Relaxed point defects in ZnSe2Li2 (Pmm2)

Each is one defect in a periodic cell, named by the atoms that it adds and removes. Nearby atoms may have rearranged, and its site needn't be the most stable one. Unless it was free, the lattice is the bulk crystal's, which may come from another functional.

One Se vacancy (Li96Se95Zn48, charge +2), loosely relaxed in r2SCAN+rVV10:
239
Lattice="8.2092 -8.2205 0 -8.2092 -8.2205 0 0 0 -34.5841" pbc="T T T"
Se 0.009 -14.428 -34.57
Se -0.014 -10.264 -34.554
Se 4.114 -10.264 -34.553
Se -4.118 -10.232 -34.57
Se -4.117 -6.207 -34.569
Se -0.014 -6.175 -34.554
Se 4.114 -6.176 -34.554
Se 0.009 -2.013 -34.57
Zn -3.406 -8.22 -33.48
Zn 7.506 -8.22 -33.481
Zn -4.091 -12.332 -33.182
Zn -0.015 -12.328 -33.181
Zn -4.091 -4.106 -33.182
Zn -0.016 -4.112 -33.181
Zn 0.082 -8.22 -33.137
Zn 4.018 -8.219 -33.136
Se 2.053 -12.486 -31.776
Se -2.053 -12.33 -31.783
Se -2.053 -4.11 -31.783
Se 2.052 -3.954 -31.776
Se 2.051 -8.22 -31.684
Se -1.964 -8.22 -31.626
Se 6.067 -8.22 -31.627
Li -2.108 -14.307 -30.384
Li -1.996 -10.354 -30.384
Li 2.053 -10.365 -30.436
Li -1.996 -6.086 -30.383
Li 2.052 -6.075 -30.436
Li -2.108 -2.133 -30.385
Li -6.155 -10.256 -30.206
Li -6.156 -6.185 -30.208
Li -4.109 -12.323 -30.14
Li 0.006 -12.339 -30.141
Li -4.109 -4.117 -30.139
Li 0.005 -4.102 -30.14
Li 0.119 -8.22 -29.974
Li 3.985 -8.22 -29.975
Li -3.442 -8.221 -29.47
Li 7.542 -8.221 -29.468
Se 0.006 -10.316 -28.752
Se 0.007 -6.125 -28.751
Se 4.102 -6.125 -28.75
Se 0.015 -14.316 -28.722
Se -4.116 -10.347 -28.719
Se 4.102 -10.316 -28.75
Se -4.115 -6.095 -28.719
Se 0.014 -2.124 -28.721
Zn -2.086 -14.347 -27.268
Zn -2.011 -10.313 -27.269
Zn 2.054 -10.296 -27.297
Zn -2.01 -6.128 -27.267
Zn 2.054 -6.145 -27.298
Zn -2.086 -2.094 -27.269
Zn 2.054 -14.364 -27.218
Zn 2.054 -2.077 -27.217
Se -6.151 -8.22 -25.954
Se -2.044 -8.222 -26.002
Se 2.055 -8.219 -26.007
Se 6.156 -8.222 -26.003
Se -2.049 -12.328 -25.929
Se 2.057 -12.314 -25.933
Se -2.049 -4.11 -25.93
Se 2.056 -4.129 -25.933
Zn 4.103 -12.329 -24.55
Zn -4.081 -8.22 -24.576
Zn 0.02 -8.22 -24.604
Zn 4.094 -8.22 -24.603
Zn 8.196 -8.22 -24.578
Zn 0.011 -12.328 -24.549
Zn 0.01 -4.113 -24.549
Zn 4.102 -4.112 -24.549
Se 0.005 -10.26 -23.252
Se 4.11 -10.263 -23.254
Se 0.005 -6.18 -23.251
Se 4.108 -6.18 -23.253
Se 0.001 -14.392 -23.245
Se -4.097 -10.269 -23.248
Se -4.097 -6.171 -23.247
Se 0.001 -2.049 -23.245
Zn -6.151 -10.267 -21.865
Zn -2.043 -10.269 -21.864
Zn 2.06 -10.268 -21.868
Zn 6.156 -10.269 -21.864
Zn -6.151 -6.175 -21.865
Zn -2.043 -6.172 -21.864
Zn 2.059 -6.174 -21.868
Zn 6.155 -6.173 -21.864
Se 2.057 -12.33 -20.553
Se -2.047 -4.11 -20.551
Se 2.056 -4.112 -20.554
Se -2.048 -12.331 -20.55
Se -6.152 -8.221 -20.533
Se -2.045 -8.221 -20.534
Se 2.058 -8.221 -20.538
Se 6.161 -8.22 -20.534
Zn -4.102 -12.331 -19.175
Zn 0.006 -12.332 -19.174
Zn -8.205 -8.221 -19.16
Zn -4.097 -8.22 -19.161
Zn 0.009 -8.221 -19.16
Zn 4.109 -8.22 -19.161
Zn -4.101 -4.111 -19.175
Zn 0.006 -4.109 -19.175
Se 0.006 -14.383 -17.836
Se -4.102 -10.28 -17.835
Se 0.005 -10.28 -17.837
Se 4.107 -10.28 -17.836
Se -4.1 -6.161 -17.834
Se 0.007 -6.161 -17.837
Se 4.109 -6.162 -17.836
Se 0.004 -2.059 -17.836
Zn -2.046 -14.385 -16.486
Zn -2.047 -10.28 -16.486
Zn 2.056 -10.278 -16.485
Zn -6.152 -6.164 -16.485
Zn -2.044 -6.165 -16.487
Zn 2.058 -6.163 -16.485
Zn -2.049 -2.059 -16.487
Zn 2.055 -2.057 -16.485
Se -2.052 -12.332 -15.074
Se 2.053 -12.331 -15.074
Se -6.156 -8.221 -15.077
Se -2.051 -8.221 -15.077
Se 2.053 -8.221 -15.077
Se 6.157 -8.221 -15.078
Se -2.052 -4.111 -15.074
Se 2.053 -4.11 -15.074
Li 0 -12.331 -13.654
Li -4.104 -8.221 -13.657
Li 0.001 -8.221 -13.655
Li 4.105 -8.221 -13.656
Li -4.104 -4.11 -13.653
Li 0 -4.11 -13.654
Li 4.105 -4.11 -13.653
Li -0.001 0 -13.657
Li -2.052 -10.275 -13.517
Li 2.052 -10.275 -13.516
Li -6.157 -6.166 -13.517
Li -2.052 -6.167 -13.517
Li 2.052 -6.166 -13.516
Li 6.156 -6.167 -13.517
Li -2.053 -2.055 -13.517
Li 2.052 -2.054 -13.517
Se -0.001 -14.386 -12.072
Se -4.104 -10.275 -12.072
Se 0 -10.275 -12.072
Se 4.104 -10.275 -12.072
Se -4.105 -6.166 -12.072
Se 0 -6.166 -12.072
Se 4.104 -6.166 -12.072
Se -0.001 -2.055 -12.072
Li -0.001 -12.331 -10.592
Li -2.053 -10.275 -10.565
Li 2.052 -10.274 -10.564
Li 6.156 -10.275 -10.565
Li -4.104 -8.22 -10.592
Li 0 -8.22 -10.589
Li 4.103 -8.22 -10.59
Li 8.207 -8.22 -10.591
Li -6.158 -6.165 -10.566
Li -2.053 -6.166 -10.565
Li 2.052 -6.166 -10.564
Li 6.156 -6.166 -10.565
Li -4.106 -4.11 -10.592
Li -0.001 -4.11 -10.592
Li 4.104 -4.11 -10.592
Li 2.052 -2.055 -10.567
Se -2.053 -12.33 -9.052
Se 2.051 -12.329 -9.052
Se -6.158 -8.22 -9.052
Se -2.053 -4.11 -9.052
Se 2.051 -4.111 -9.052
Se -2.051 -8.22 -9.049
Se 2.051 -8.22 -9.047
Se 6.153 -8.22 -9.049
Li 2.051 -14.384 -7.573
Li -0.001 -12.328 -7.573
Li 4.103 -12.328 -7.573
Li -2.05 -10.277 -7.568
Li 2.051 -10.276 -7.564
Li 6.152 -10.277 -7.568
Li -4.106 -8.22 -7.576
Li 0.001 -8.22 -7.566
Li 4.101 -8.22 -7.565
Li 8.208 -8.22 -7.576
Li -2.05 -6.163 -7.568
Li 2.051 -6.164 -7.564
Li 6.152 -6.163 -7.568
Li -0.001 -4.112 -7.573
Li 4.103 -4.112 -7.573
Li 2.051 -2.056 -7.574
Se -0.004 -14.38 -6.032
Se -4.104 -10.281 -6.033
Se 0.003 -10.278 -6.021
Se 4.099 -10.278 -6.021
Se -4.104 -6.16 -6.033
Se 0.003 -6.162 -6.021
Se 4.098 -6.162 -6.021
Se -0.004 -2.06 -6.032
Li 2.051 -14.376 -4.559
Li 0.002 -12.332 -4.563
Li 4.1 -12.333 -4.563
Li -4.097 -8.22 -4.599
Li 0.008 -8.22 -4.567
Li 4.093 -8.22 -4.567
Li 8.198 -8.22 -4.599
Li 0.002 -4.108 -4.563
Li 4.1 -4.108 -4.563
Li 2.051 -2.064 -4.559
Li -2.052 -10.277 -4.549
Li 2.051 -10.279 -4.524
Li 6.153 -10.277 -4.549
Li -2.052 -6.163 -4.549
Li 2.051 -6.161 -4.524
Li 6.153 -6.163 -4.549
Se -6.159 -8.22 -3.054
Se -2.054 -12.33 -3.001
Se 2.05 -12.344 -2.969
Se -2.05 -8.22 -3.006
Se 2.051 -8.22 -2.99
Se 6.15 -8.22 -3.007
Se -2.054 -4.11 -3.001
Se 2.05 -4.096 -2.969
Li -8.189 -8.22 -1.682
Li -4.129 -8.219 -1.682
Li -4.091 -12.339 -1.597
Li -0.018 -12.321 -1.597
Li 0.001 -8.22 -1.599
Li 4.1 -8.22 -1.598
Li -4.091 -4.1 -1.597
Li -0.018 -4.119 -1.597
Li -2.054 -10.277 -1.478
Li -6.159 -10.228 -1.487
Li -6.159 -6.212 -1.487
Li -2.054 -6.163 -1.478
Li 6.154 -6.163 -1.478
Li -2.055 -2.056 -1.478
Li 2.051 -10.271 -1.433
Li 2.05 -6.169 -1.434

One Se vacancy (Li96Se95Zn48, charge -2), relaxed in r2SCAN+rVV10:
239
Lattice="8.2092 -8.2205 0 -8.2092 -8.2205 0 0 0 -34.5841" pbc="T T T"
Zn -0.042 -12.261 -33.15
Zn 4.136 -12.262 -33.149
Zn 0.045 -8.22 -33.113
Zn 4.044 -8.22 -33.115
Zn -0.043 -4.179 -33.149
Zn 4.136 -4.177 -33.149
Li -6.167 -9.872 -32.812
Li -6.163 -6.567 -32.812
Zn -8.156 -8.217 -32.679
Zn -4.174 -8.222 -32.672
Se 2.047 -12.447 -31.766
Se 2.047 -3.993 -31.765
Se -2.057 -12.33 -31.717
Se -1.843 -8.221 -31.677
Se 2.045 -8.22 -31.715
Se 5.936 -8.22 -31.68
Se -2.058 -4.11 -31.717
Li 2.048 -10.332 -30.454
Li 2.048 -6.108 -30.455
Li -2.051 -10.26 -30.385
Li 6.147 -10.259 -30.388
Li -2.051 -6.181 -30.386
Li 6.148 -6.182 -30.388
Li 0.09 -12.44 -30.063
Li -4.204 -12.22 -30.062
Li -8.003 -8.221 -30.142
Li -4.312 -8.22 -30.135
Li -4.204 -4.22 -30.062
Li 0.09 -4.002 -30.063
Li 0.036 -8.221 -30.002
Li 4.06 -8.22 -30.004
Se -0.036 -14.444 -28.709
Se 0.025 -10.333 -28.714
Se 4.081 -10.332 -28.713
Se -4.065 -10.218 -28.705
Se -4.064 -6.222 -28.705
Se 0.025 -6.109 -28.714
Se 4.081 -6.108 -28.713
Se -0.036 -1.998 -28.709
Zn -6.155 -10.258 -27.432
Zn -6.156 -6.185 -27.432
Zn -2.035 -14.392 -27.34
Zn -2.064 -10.271 -27.338
Zn 2.053 -10.311 -27.324
Zn -2.063 -6.172 -27.338
Zn 2.052 -6.131 -27.324
Zn -2.036 -2.051 -27.339
Se 2.059 -12.37 -25.959
Se -6.148 -8.221 -25.979
Se 2.06 -8.221 -25.966
Se 2.06 -4.072 -25.959
Se -2.042 -12.332 -25.945
Se -2.006 -8.221 -25.937
Se 6.129 -8.221 -25.937
Se -2.043 -4.111 -25.944
Zn -8.199 -8.221 -24.663
Zn -4.094 -8.221 -24.661
Zn -4.097 -12.318 -24.636
Zn 0.013 -12.345 -24.633
Zn 0.031 -8.221 -24.614
Zn 4.092 -8.222 -24.614
Zn -4.098 -4.124 -24.636
Zn 0.013 -4.098 -24.633
Se 0.015 -14.398 -23.24
Se -4.085 -10.267 -23.239
Se 0.023 -10.285 -23.238
Se 4.114 -10.286 -23.237
Se -4.086 -6.176 -23.24
Se 0.024 -6.157 -23.238
Se 4.115 -6.157 -23.238
Se 0.015 -2.045 -23.24
Zn -2.036 -14.388 -21.916
Zn -6.137 -10.273 -21.914
Zn -2.028 -10.276 -21.915
Zn 2.07 -10.282 -21.909
Zn -6.138 -6.17 -21.915
Zn -2.029 -6.167 -21.916
Zn 2.071 -6.161 -21.908
Zn -2.036 -2.055 -21.915
Se -2.034 -12.332 -20.531
Se 2.071 -12.336 -20.526
Se -6.138 -8.221 -20.525
Se -2.03 -8.221 -20.53
Se 2.071 -8.222 -20.529
Se 6.172 -8.221 -20.53
Se -2.034 -4.111 -20.53
Se 2.071 -4.107 -20.526
Zn -4.083 -12.33 -19.191
Zn 0.018 -12.333 -19.191
Zn -8.192 -8.221 -19.193
Zn -4.082 -8.221 -19.193
Zn 0.022 -8.221 -19.191
Zn 4.123 -8.221 -19.191
Zn -4.083 -4.112 -19.191
Zn 0.019 -4.109 -19.191
Se 0.016 -14.388 -17.811
Se -4.086 -10.276 -17.811
Se 0.017 -10.277 -17.813
Se 4.122 -10.277 -17.812
Se -4.086 -6.167 -17.811
Se 0.018 -6.166 -17.813
Se 4.122 -6.165 -17.813
Se 0.016 -2.055 -17.811
Zn -2.035 -14.387 -16.474
Zn -6.138 -10.276 -16.476
Zn -2.032 -10.276 -16.474
Zn 2.071 -10.276 -16.476
Zn -6.138 -6.166 -16.476
Zn -2.032 -6.166 -16.474
Zn 2.071 -6.166 -16.476
Zn -2.035 -2.055 -16.474
Se -2.048 -12.331 -15.039
Se 2.057 -12.331 -15.04
Se -6.153 -8.221 -15.039
Se -2.047 -8.221 -15.038
Se 2.057 -8.221 -15.04
Se 6.161 -8.221 -15.038
Se -2.048 -4.11 -15.038
Se 2.057 -4.11 -15.04
Li -4.102 -12.331 -13.619
Li 0.003 -12.331 -13.619
Li -8.207 -8.22 -13.618
Li -4.102 -8.22 -13.618
Li 0.003 -8.22 -13.618
Li 4.107 -8.22 -13.618
Li -4.102 -4.11 -13.619
Li 0.003 -4.11 -13.618
Li -2.052 -10.276 -13.487
Li 2.053 -10.276 -13.488
Li -6.157 -6.165 -13.488
Li -2.052 -6.165 -13.487
Li 2.053 -6.165 -13.488
Li 6.157 -6.165 -13.487
Li -2.052 -2.056 -13.487
Li 2.053 -2.055 -13.487
Se -0.001 -14.385 -12.042
Se -4.106 -10.276 -12.042
Se -0.001 -10.276 -12.043
Se 4.103 -10.276 -12.043
Se -4.106 -6.164 -12.043
Se -0.001 -6.164 -12.042
Se 4.103 -6.164 -12.043
Se -0.001 -2.056 -12.042
Li 2.049 -14.385 -10.513
Li -0.004 -12.33 -10.537
Li 4.1 -12.33 -10.537
Li -2.056 -10.276 -10.514
Li 2.049 -10.275 -10.514
Li 6.154 -10.276 -10.514
Li -4.111 -8.22 -10.539
Li -0.006 -8.22 -10.54
Li 4.102 -8.22 -10.54
Li 8.206 -8.22 -10.539
Li -2.056 -6.164 -10.514
Li 2.049 -6.164 -10.514
Li 6.154 -6.164 -10.514
Li -0.004 -4.11 -10.537
Li 4.1 -4.11 -10.536
Li 2.049 -2.055 -10.513
Se -2.058 -12.33 -9.03
Se 2.047 -12.329 -9.029
Se -6.162 -8.22 -9.032
Se -2.062 -8.22 -9.035
Se 2.047 -8.22 -9.035
Se 6.155 -8.22 -9.035
Se -2.058 -4.109 -9.03
Se 2.047 -4.11 -9.029
Li 2.045 -14.387 -7.498
Li -0.008 -12.329 -7.5
Li 4.098 -12.33 -7.499
Li -2.066 -10.272 -7.5
Li 2.045 -10.271 -7.501
Li 6.155 -10.272 -7.5
Li -4.114 -8.22 -7.499
Li -0.011 -8.219 -7.509
Li 4.101 -8.219 -7.509
Li 8.204 -8.22 -7.498
Li -2.066 -6.168 -7.5
Li 2.045 -6.169 -7.501
Li 6.155 -6.167 -7.5
Li -0.008 -4.11 -7.5
Li 4.098 -4.11 -7.499
Li 2.045 -2.053 -7.498
Se -0.005 -14.391 -6.017
Se -4.117 -10.268 -6.017
Se -0.017 -10.265 -6.026
Se 4.104 -10.265 -6.026
Se -4.117 -6.171 -6.017
Se -0.017 -6.174 -6.026
Se 4.104 -6.174 -6.025
Se -0.005 -2.048 -6.017
Li 2.043 -14.389 -4.458
Li -0.016 -12.323 -4.508
Li 4.1 -12.324 -4.508
Li -2.072 -10.265 -4.457
Li 2.043 -10.256 -4.492
Li 6.157 -10.265 -4.457
Li -8.205 -8.219 -4.45
Li -0.03 -8.219 -4.477
Li 4.115 -8.219 -4.476
Li -2.072 -6.174 -4.457
Li 2.043 -6.183 -4.492
Li 6.157 -6.174 -4.457
Li -0.016 -4.115 -4.508
Li 4.1 -4.115 -4.508
Li 2.043 -2.05 -4.458
Li -4.129 -8.219 -4.449
Se 2.042 -12.298 -3.051
Se 2.042 -4.141 -3.051
Se -2.063 -12.33 -3.028
Se -6.167 -8.22 -2.962
Se -2.089 -8.219 -2.975
Se 2.042 -8.219 -3.015
Se 6.174 -8.219 -2.975
Se -2.062 -4.109 -3.028
Li -0.003 -12.297 -1.551
Li 4.087 -12.298 -1.551
Li -0.003 -4.142 -1.551
Li 4.087 -4.142 -1.55
Li -0.025 -8.22 -1.529
Li 4.11 -8.219 -1.529
Li -2.034 -14.368 -1.375
Li 2.043 -14.311 -1.445
Li -2.091 -10.291 -1.375
Li 2.042 -10.268 -1.408
Li -8.195 -8.22 -1.362
Li -4.139 -8.219 -1.362
Li 2.042 -6.171 -1.408
Li -2.091 -6.148 -1.375
Li -2.033 -2.071 -1.374
Li 2.043 -2.129 -1.444
Se 0.014 -14.29 -0.011
Se -4.138 -10.369 -0.01
Se 4.09 -10.25 -0.019
Se -0.004 -10.249 -0.018
Se -0.005 -6.191 -0.018
Se 4.09 -6.189 -0.018
Se -4.138 -6.07 -0.011
Se 0.015 -2.151 -0.011

One Se vacancy (Li96Se95Zn48, charge +1, atomic moments summing to 0.4 μB), relaxed in r2SCAN+rVV10:
239
Lattice="8.2092 -8.2205 0 -8.2092 -8.2205 0 0 0 -34.5841" pbc="T T T"
Se 0.009 -14.402 -34.576
Se -4.119 -10.258 -34.576
Se -0.021 -10.272 -34.553
Se 4.118 -10.272 -34.553
Se -4.119 -6.181 -34.575
Se -0.021 -6.168 -34.553
Se 4.119 -6.168 -34.553
Se 0.009 -2.038 -34.577
Zn -3.087 -8.22 -33.68
Zn 7.191 -8.22 -33.678
Zn 0.011 -12.343 -33.204
Zn 4.091 -12.342 -33.203
Zn 0.01 -4.096 -33.203
Zn 4.092 -4.097 -33.203
Zn 0.04 -8.22 -33.148
Zn 4.062 -8.22 -33.148
Se -2.053 -12.33 -31.792
Se -2.053 -4.11 -31.792
Se 2.051 -12.472 -31.746
Se 2.051 -8.22 -31.715
Se 2.051 -3.967 -31.747
Se -1.964 -8.22 -31.577
Se 6.066 -8.22 -31.578
Li -2.104 -14.302 -30.406
Li -2.002 -10.359 -30.405
Li 2.052 -10.347 -30.449
Li -2.002 -6.081 -30.405
Li 2.052 -6.093 -30.449
Li -2.104 -2.138 -30.406
Li 0.002 -12.333 -30.153
Li -6.157 -10.235 -30.246
Li -6.157 -6.205 -30.247
Li -4.108 -4.113 -30.154
Li 0.002 -4.107 -30.154
Li 4.102 -4.107 -30.154
Li 0.096 -8.22 -30.024
Li 4.006 -8.22 -30.024
Li -3.418 -8.22 -29.455
Li 7.518 -8.22 -29.449
Se 0.017 -14.312 -28.714
Se -4.119 -10.349 -28.714
Se 0.009 -10.309 -28.745
Se 4.1 -10.309 -28.746
Se -4.119 -6.091 -28.714
Se 0.009 -6.131 -28.745
Se 4.1 -6.131 -28.746
Se 0.017 -2.128 -28.714
Zn -2.087 -14.347 -27.291
Zn -2.014 -10.313 -27.291
Zn 2.055 -10.298 -27.316
Zn -2.013 -6.128 -27.291
Zn 2.055 -6.142 -27.317
Zn -2.087 -2.094 -27.291
Zn 2.054 -14.363 -27.242
Zn 2.054 -2.078 -27.242
Se -6.155 -8.22 -25.961
Se -2.039 -8.22 -26.001
Se 2.054 -8.22 -26.003
Se 6.161 -8.22 -26.003
Se -2.045 -12.33 -25.93
Se 2.054 -12.316 -25.932
Se -2.045 -4.11 -25.931
Se 2.054 -4.125 -25.931
Zn 0.011 -12.328 -24.561
Zn 4.105 -12.328 -24.567
Zn -4.082 -8.221 -24.606
Zn 0.021 -8.221 -24.614
Zn 4.098 -8.221 -24.622
Zn 8.197 -8.221 -24.602
Zn 0.01 -4.112 -24.561
Zn 4.105 -4.112 -24.567
Se 0.004 -14.396 -23.252
Se 0.005 -10.26 -23.255
Se 4.113 -10.26 -23.251
Se 0.005 -6.181 -23.255
Se 4.113 -6.181 -23.252
Se 0.004 -2.046 -23.251
Se -4.095 -10.266 -23.247
Se -4.095 -6.175 -23.248
Zn -6.152 -10.27 -21.881
Zn -2.039 -10.27 -21.877
Zn 2.057 -10.269 -21.886
Zn -6.152 -6.172 -21.88
Zn -2.039 -6.172 -21.876
Zn 2.057 -6.173 -21.885
Zn 6.163 -6.172 -21.876
Zn -2.046 -2.049 -21.877
Se 2.063 -12.329 -20.553
Se 2.063 -4.113 -20.553
Se -2.046 -12.331 -20.546
Se -6.147 -8.221 -20.536
Se -2.045 -8.221 -20.532
Se 2.063 -8.221 -20.539
Se 6.163 -8.221 -20.531
Se -2.046 -4.11 -20.546
Zn -4.098 -12.331 -19.178
Zn 0.012 -12.332 -19.182
Zn -8.199 -8.221 -19.164
Zn -4.096 -8.221 -19.162
Zn 0.013 -8.221 -19.165
Zn 4.111 -8.221 -19.163
Zn -4.098 -4.111 -19.179
Zn 0.012 -4.111 -19.182
Se 0.009 -14.381 -17.831
Se -4.098 -10.281 -17.833
Se 0.008 -10.281 -17.832
Se 4.112 -10.281 -17.834
Se -4.098 -6.161 -17.832
Se 0.009 -6.161 -17.832
Se 4.112 -6.161 -17.833
Se 0.008 -2.061 -17.832
Zn -2.045 -14.385 -16.484
Zn -6.148 -10.278 -16.483
Zn -2.045 -10.278 -16.484
Zn 2.062 -10.278 -16.483
Zn -6.147 -6.164 -16.483
Zn -2.045 -6.164 -16.484
Zn 2.062 -6.164 -16.483
Zn -2.045 -2.058 -16.484
Se -2.051 -12.331 -15.069
Se 2.053 -12.331 -15.068
Se -6.156 -8.221 -15.071
Se -2.051 -8.221 -15.072
Se 2.053 -8.221 -15.071
Se 6.158 -8.221 -15.072
Se -2.051 -4.111 -15.069
Se 2.053 -4.11 -15.068
Li 0 -12.331 -13.646
Li -4.104 -8.221 -13.648
Li 0 -8.221 -13.647
Li 4.105 -8.221 -13.648
Li -4.104 -4.11 -13.645
Li 0 -4.111 -13.646
Li 4.105 -4.111 -13.645
Li 0 0 -13.648
Li -2.053 -10.275 -13.51
Li 2.052 -10.275 -13.509
Li -6.158 -6.167 -13.509
Li -2.053 -6.167 -13.509
Li 2.052 -6.167 -13.509
Li 6.156 -6.167 -13.51
Li -2.053 -2.055 -13.51
Li 2.052 -2.055 -13.509
Se -0.002 -14.386 -12.067
Se -4.105 -10.275 -12.067
Se -0.001 -10.275 -12.066
Se 4.104 -10.275 -12.066
Se -4.105 -6.166 -12.067
Se -0.001 -6.166 -12.066
Se 4.104 -6.167 -12.066
Se -0.001 -2.055 -12.066
Li 2.051 -14.385 -10.554
Li -0.002 -12.33 -10.579
Li 4.103 -12.331 -10.579
Li -2.054 -10.275 -10.552
Li 2.051 -10.274 -10.552
Li 6.155 -10.275 -10.552
Li -4.106 -8.22 -10.579
Li -0.001 -8.22 -10.576
Li 4.102 -8.22 -10.577
Li 8.206 -8.22 -10.579
Li -2.054 -6.165 -10.552
Li 2.051 -6.167 -10.552
Li 6.155 -6.165 -10.552
Li -0.002 -4.11 -10.579
Li 4.103 -4.11 -10.579
Li 2.051 -2.056 -10.554
Se 2.05 -12.329 -9.051
Se -6.159 -8.22 -9.052
Se 2.05 -4.112 -9.052
Se -2.055 -12.331 -9.05
Se -2.053 -8.22 -9.048
Se 2.05 -8.22 -9.047
Se 6.152 -8.22 -9.048
Se -2.055 -4.11 -9.05
Li 2.049 -14.384 -7.558
Li -0.002 -12.327 -7.556
Li 4.101 -12.327 -7.556
Li -2.052 -10.276 -7.552
Li 6.151 -10.276 -7.551
Li -4.107 -8.22 -7.559
Li 8.207 -8.22 -7.56
Li -2.052 -6.164 -7.552
Li 6.15 -6.164 -7.552
Li -0.002 -4.113 -7.556
Li 4.101 -4.113 -7.556
Li 2.049 -2.057 -7.558
Li 2.049 -10.276 -7.548
Li -0.001 -8.22 -7.55
Li 4.1 -8.22 -7.549
Li 2.049 -6.165 -7.548
Se -0.003 -14.38 -6.04
Se -4.108 -10.281 -6.04
Se 0.002 -10.276 -6.028
Se 4.096 -10.276 -6.028
Se -4.108 -6.16 -6.04
Se 0.002 -6.164 -6.028
Se 4.096 -6.164 -6.028
Se -0.003 -2.06 -6.039
Li -4.101 -8.22 -4.582
Li 8.199 -8.22 -4.581
Li 2.049 -14.374 -4.54
Li 0.001 -12.33 -4.547
Li 4.097 -12.33 -4.547
Li -2.055 -10.278 -4.536
Li 2.049 -10.276 -4.506
Li 6.152 -10.278 -4.536
Li 0.005 -8.22 -4.547
Li 4.093 -8.22 -4.547
Li -2.055 -6.162 -4.536
Li 2.049 -6.164 -4.506
Li 6.152 -6.162 -4.536
Li 0.001 -4.109 -4.547
Li 4.097 -4.109 -4.547
Li 2.049 -2.066 -4.54
Se -6.16 -8.22 -3.054
Se -2.056 -12.33 -3.017
Se 2.049 -12.337 -2.994
Se -2.056 -8.22 -3.034
Se 2.049 -8.22 -2.984
Se 6.153 -8.22 -3.034
Se -2.056 -4.11 -3.017
Se 2.049 -4.103 -2.994
Li -8.19 -8.22 -1.652
Li -4.131 -8.22 -1.651
Li -4.094 -12.319 -1.579
Li -0.018 -12.341 -1.578
Li -0.021 -8.22 -1.573
Li 4.118 -8.22 -1.572
Li -4.094 -4.121 -1.579
Li -0.018 -4.099 -1.578
Li -2.048 -14.385 -1.461
Li -2.064 -10.275 -1.461
Li -6.16 -10.244 -1.466
Li -6.16 -6.196 -1.466
Li -2.064 -6.165 -1.461
Li -2.048 -2.055 -1.461
Li 2.049 -10.28 -1.412
Li 2.049 -6.159 -1.412
